Relaxed structures: Fm-3m LaP(100) on I-42d AgAlSe2(101)

4 cells of LaP(100) on 2 of AgAlSe2(101), with [001] along [010]; the film is strained by +2.6% and −1.2% in the plane and +0.2% along its normal. The learned potential PET-MAD placed the film on the substrate, for up to three pairs of terminations. DFT then relaxed up to 6 Å on each side of the interface, with the rest of the substrate held and the rest of the film rigid, and the same atoms of each slab alone.

The interface (16 Ag, 16 Al, 32 La, 32 P and 32 Se atoms), relaxed in r2SCAN+rVV10:
128
Lattice="5.9761 0 0 0 12.4091 0 0 0 56" pbc="T T F"
Se 1.581 0.528 6.555
Se 4.569 6.733 6.555
Se 1.657 4.367 7.379
Se 4.645 10.572 7.379
Al 2.615 2.254 7.663
Al 5.603 8.458 7.663
Al 3.016 6.144 8.215
Al 0.028 12.348 8.215
Se 4.627 1.885 8.802
Se 1.639 8.09 8.802
Ag 0.173 3.979 9.508
Ag 3.161 10.183 9.508
Se 4.255 5.691 10.234
Se 1.267 11.896 10.234
Ag 3 1.404 10.821
Ag 0.012 7.609 10.821
Se 1.494 3.408 11.725
Se 4.482 9.613 11.725
Al 2.988 5.214 12.189
Al 0 11.418 12.189
Se 4.7 0.92 12.843
Se 1.712 7.125 12.843
Al 0 2.831 13.498
Al 2.988 9.036 13.498
Se 4.482 4.637 13.962
Se 1.494 10.842 13.962
Ag 2.988 0.448 14.807
Ag 0 6.653 14.807
Se 1.276 2.359 15.462
Se 4.264 8.564 15.462
Ag 2.988 4.27 16.117
Ag 0 10.475 16.117
Se 4.482 0.082 16.962
Se 1.494 6.286 16.962
Al 0 1.887 17.426
Al 2.988 8.092 17.426
Se 4.7 3.798 18.081
Se 1.712 10.003 18.081
Al 0 5.709 18.735
Al 2.988 11.914 18.735
Se 1.494 1.311 19.199
Se 4.482 7.515 19.199
Ag 2.988 3.326 20.045
Ag 0 9.531 20.045
Se 1.276 5.237 20.699
Se 4.264 11.442 20.699
Ag 3.1 7.034 21.402
Ag 0.354 0.624 21.515
Se 4.674 2.7 21.913
Se 1.525 9.043 22.162
Al 0.001 4.579 22.594
Al 2.986 10.896 22.665
Se 4.62 6.364 23.465
Se 1.802 0.305 23.676
Al 3.189 2.299 23.718
Al 0.046 8.28 23.894
Se 1.856 4.271 24.078
Se 4.585 10.219 24.372
Se 4.645 2.284 25.591
Se 1.029 7.674 25.911
Ag 5.053 5.326 26.017
Ag 5.28 12.146 26.103
Ag 2.939 9.467 26.197
Ag 1.46 3.062 26.267
La 2.154 5.923 28.312
La 5.392 9.03 28.353
La 5.1 2.774 28.483
P 5.09 5.801 28.454
P 5.345 12.041 28.541
La 2.31 12.144 28.469
P 2.075 2.832 28.574
P 2.459 9.181 28.59
P 2.205 5.924 31.348
La 5.201 5.904 31.398
La 2.276 8.995 31.434
P 5.283 8.977 31.393
P 2.26 12.135 31.402
La 5.243 12.095 31.447
La 2.2 2.82 31.457
P 5.172 2.786 31.466
P 2.236 2.803 34.435
La 5.224 2.803 34.435
La 2.236 5.905 34.435
P 5.224 5.905 34.435
P 2.236 9.007 34.435
La 5.224 9.007 34.435
La 2.236 12.11 34.435
P 5.224 12.11 34.435
La 2.236 2.803 37.466
P 5.224 2.803 37.466
P 2.236 5.905 37.466
La 5.224 5.905 37.466
La 2.236 9.007 37.466
P 5.224 9.007 37.466
P 2.236 12.11 37.466
La 5.224 12.11 37.466
P 2.236 2.803 40.497
La 5.224 2.803 40.497
La 2.236 5.905 40.497
P 5.224 5.905 40.497
P 2.236 9.007 40.497
La 5.224 9.007 40.497
La 2.236 12.11 40.497
P 5.224 12.11 40.497
La 2.236 2.803 43.528
P 5.224 2.803 43.528
P 2.236 5.905 43.528
La 5.224 5.905 43.528
La 2.236 9.007 43.528
P 5.224 9.007 43.528
P 2.236 12.11 43.528
La 5.224 12.11 43.528
P 2.234 2.807 46.532
La 5.225 2.81 46.507
La 2.237 5.912 46.507
P 5.222 5.909 46.532
P 2.234 9.011 46.532
La 5.225 9.015 46.507
La 2.237 12.117 46.507
P 5.222 12.114 46.532
La 2.24 2.812 49.44
La 5.228 5.915 49.44
La 2.24 9.017 49.44
La 5.228 12.119 49.44
P 5.227 2.812 49.5
P 2.239 5.915 49.5
P 5.227 9.017 49.5
P 2.239 12.119 49.5

The strained slab of Fm-3m LaP(100) alone (32 La and 32 P atoms), relaxed in r2SCAN+rVV10:
64
Lattice="5.9761 0 0 0 12.4091 0 0 0 34.56" pbc="T T F"
P 2.225 2.783 6.751
La 5.213 2.782 6.778
La 2.225 5.884 6.778
P 5.213 5.885 6.751
P 2.225 8.988 6.751
La 5.213 8.987 6.778
La 2.225 12.089 6.778
P 5.213 12.09 6.751
La 2.224 2.78 9.712
P 5.213 2.781 9.712
P 2.225 5.883 9.712
La 5.213 5.883 9.712
La 2.224 8.985 9.712
P 5.213 8.986 9.712
P 2.225 12.088 9.712
La 5.213 12.087 9.712
P 2.224 2.777 12.734
La 5.212 2.777 12.734
La 2.224 5.88 12.734
P 5.212 5.88 12.734
P 2.224 8.982 12.734
La 5.212 8.982 12.734
La 2.224 12.084 12.734
P 5.212 12.084 12.734
La 2.224 2.777 15.765
P 5.212 2.777 15.765
P 2.224 5.88 15.765
La 5.212 5.88 15.765
La 2.224 8.982 15.765
P 5.212 8.982 15.765
P 2.224 12.084 15.765
La 5.212 12.084 15.765
P 2.224 2.777 18.796
La 5.212 2.777 18.796
La 2.224 5.88 18.796
P 5.212 5.88 18.796
P 2.224 8.982 18.796
La 5.212 8.982 18.796
La 2.224 12.084 18.796
P 5.212 12.084 18.796
La 2.224 2.777 21.827
P 5.212 2.777 21.827
P 2.224 5.88 21.827
La 5.212 5.88 21.827
La 2.224 8.982 21.827
P 5.212 8.982 21.827
P 2.224 12.084 21.827
La 5.212 12.084 21.827
P 2.222 2.782 24.832
La 5.213 2.785 24.806
La 2.225 5.887 24.806
P 5.21 5.884 24.832
P 2.222 8.986 24.832
La 5.213 8.989 24.806
La 2.225 12.092 24.806
P 5.21 12.088 24.832
La 2.228 2.787 27.739
La 5.216 5.889 27.739
La 2.228 8.992 27.739
La 5.216 12.094 27.739
P 5.215 2.787 27.799
P 2.227 5.889 27.799
P 5.215 8.991 27.799
P 2.227 12.094 27.799

The interface (16 Ag, 16 Al, 32 La, 32 P and 32 Se atoms), relaxed in r2SCAN+rVV10:
128
Lattice="5.9761 0 0 0 12.4091 0 0 0 57.6" pbc="T T F"
Se 3.868 2.917 7.29
Se 0.88 9.122 7.29
Ag 5.735 1.438 7.886
Ag 2.747 7.642 7.886
Ag 5.642 4.197 8.663
Ag 2.654 10.402 8.663
Se 1.631 0.427 9.15
Se 4.619 6.631 9.15
Al 3.069 2.38 9.434
Al 0.081 8.584 9.434
Se 1.736 4.245 10.213
Se 4.724 10.45 10.213
Al 2.989 6.187 10.857
Al 0.001 12.392 10.857
Se 4.474 1.778 11.312
Se 1.486 7.982 11.312
Ag 0 3.775 12.158
Ag 2.988 9.979 12.158
Se 4.264 5.686 12.813
Se 1.276 11.89 12.813
Ag 2.988 1.392 13.467
Ag 0 7.597 13.467
Se 1.494 3.408 14.313
Se 4.482 9.613 14.313
Al 2.988 5.214 14.777
Al 0 11.418 14.777
Se 4.7 0.92 15.431
Se 1.712 7.125 15.431
Al 0 2.831 16.086
Al 2.988 9.036 16.086
Se 4.482 4.637 16.55
Se 1.494 10.842 16.55
Ag 2.988 0.448 17.395
Ag 0 6.653 17.395
Se 1.276 2.359 18.05
Se 4.264 8.564 18.05
Ag 2.988 4.27 18.705
Ag 0 10.475 18.705
Se 4.482 0.082 19.55
Se 1.494 6.286 19.55
Al 0 1.887 20.014
Al 2.988 8.092 20.014
Se 4.7 3.798 20.669
Se 1.712 10.003 20.669
Al 0 5.709 21.323
Al 2.988 11.914 21.323
Se 1.494 1.311 21.787
Se 4.482 7.515 21.787
Ag 3.119 3.231 22.769
Ag 0.06 9.473 22.757
Se 4.378 11.532 23.205
Se 1.247 5.128 23.254
Ag 3.158 6.759 23.957
Ag 0.269 0.926 24.131
Se 1.828 9.002 24.66
Se 4.546 2.802 24.95
Al 5.927 4.737 25.222
Al 3.113 11.016 25.168
Al 5.577 8.704 25.365
Se 4.699 6.627 26.068
Se 1.844 0.325 26.179
Se 4.902 10.513 26.658
Al 3.023 2.366 26.817
Se 1.542 4.22 26.869
P 3.219 2.429 29.161
La 3.029 11.749 29.246
La 0.144 2.586 29.281
La 2.98 5.778 29.261
La 5.927 8.764 29.347
P 2.893 8.725 29.385
P 0.046 11.95 29.436
P 5.916 5.766 29.456
P 0.078 2.578 32.233
La 3.057 2.551 32.289
P 3.007 5.613 32.271
La 0.028 5.665 32.304
P 0.006 8.788 32.304
La 3.002 8.764 32.308
La 0.045 11.863 32.3
P 3.029 11.883 32.266
La 0.033 2.564 35.307
P 3.021 2.564 35.307
P 0.033 5.666 35.307
La 3.021 5.666 35.307
La 0.033 8.768 35.307
P 3.021 8.768 35.307
P 0.033 11.871 35.307
La 3.021 11.871 35.307
P 0.033 2.564 38.338
La 3.021 2.564 38.338
La 0.033 5.666 38.338
P 3.021 5.666 38.338
P 0.033 8.768 38.338
La 3.021 8.768 38.338
La 0.033 11.871 38.338
P 3.021 11.871 38.338
La 0.033 2.564 41.369
P 3.021 2.564 41.369
P 0.033 5.666 41.369
La 3.021 5.666 41.369
La 0.033 8.768 41.369
P 3.021 8.768 41.369
P 0.033 11.871 41.369
La 3.021 11.871 41.369
P 0.033 2.564 44.4
La 3.021 2.564 44.4
La 0.033 5.666 44.4
P 3.021 5.666 44.4
P 0.033 8.768 44.4
La 3.021 8.768 44.4
La 0.033 11.871 44.4
P 3.021 11.871 44.4
La 0.035 2.571 47.379
P 3.02 2.568 47.405
P 0.032 5.67 47.405
La 3.023 5.674 47.379
La 0.035 8.776 47.379
P 3.02 8.773 47.405
P 0.032 11.875 47.405
La 3.023 11.878 47.379
La 3.025 2.574 50.312
La 0.037 5.676 50.312
La 3.025 8.778 50.312
La 0.037 11.88 50.312
P 0.037 2.574 50.373
P 3.025 5.676 50.373
P 0.037 8.778 50.373
P 3.025 11.88 50.373
